Relaxed point defects in Pa2Ni9P (Immm)

Each is one defect in a periodic cell, named by the atoms that it adds and removes. Nearby atoms may have rearranged, and its site needn't be the most stable one. Unless it was free, the lattice is the bulk crystal's, which may come from another functional.

One interstitial He atom (HeNi36P4Pa8), relaxed in r2SCAN with the lattice free:
49
Lattice="4.8833 -7.9831 0 4.8833 7.9831 0 -4.8833 0 8.0828" pbc="T T T"
Ni 4.893 -3.992 0
Ni 3.676 -1.919 0.017
Ni 6.109 -1.918 0.017
P 2.451 0 0.002
Ni 3.676 1.919 0.017
Ni 6.109 1.918 0.017
Ni 4.893 3.992 0
Pa 0.008 0 1.813
Pa 2.451 -3.991 1.902
Pa 2.451 3.991 1.902
Ni 4.893 -5.356 1.991
Ni 4.893 -2.689 2
Ni 4.893 2.689 2
Ni 4.893 5.356 1.991
Ni 2.435 -1.321 2.055
Ni 7.35 -1.321 2.055
Ni 2.435 1.321 2.055
Ni 7.35 1.321 2.055
Pa 4.893 0 2.153
Ni 1.232 -5.883 4.041
Ni 3.612 -5.797 4.041
P 0.009 -3.997 4.041
Ni 1.291 -2.187 4.041
Ni 3.67 -2.1 4.041
He 0.015 0 4.041
Ni 2.543 0 4.041
Ni 7.245 0 4.041
Ni 3.67 2.1 4.041
Ni 1.291 2.187 4.041
P 0.009 3.997 4.041
Ni 3.612 5.797 4.041
Ni 1.232 5.883 4.041
Pa 4.893 0 5.929
Ni -2.416 -1.321 6.028
Ni 2.435 -1.321 6.028
Ni -2.416 1.321 6.028
Ni 2.435 1.321 6.028
Ni 0.01 -5.294 6.082
Ni 0.01 -2.627 6.091
Ni 0.01 2.627 6.091
Ni 0.01 5.294 6.082
Pa 2.451 -3.991 6.181
Pa 2.451 3.991 6.181
Pa 0.008 0 6.269
Ni -3.658 -1.918 8.065
Ni 3.676 -1.919 8.065
P 2.451 0 8.081
Ni -3.658 1.918 8.065
Ni 3.676 1.919 8.065
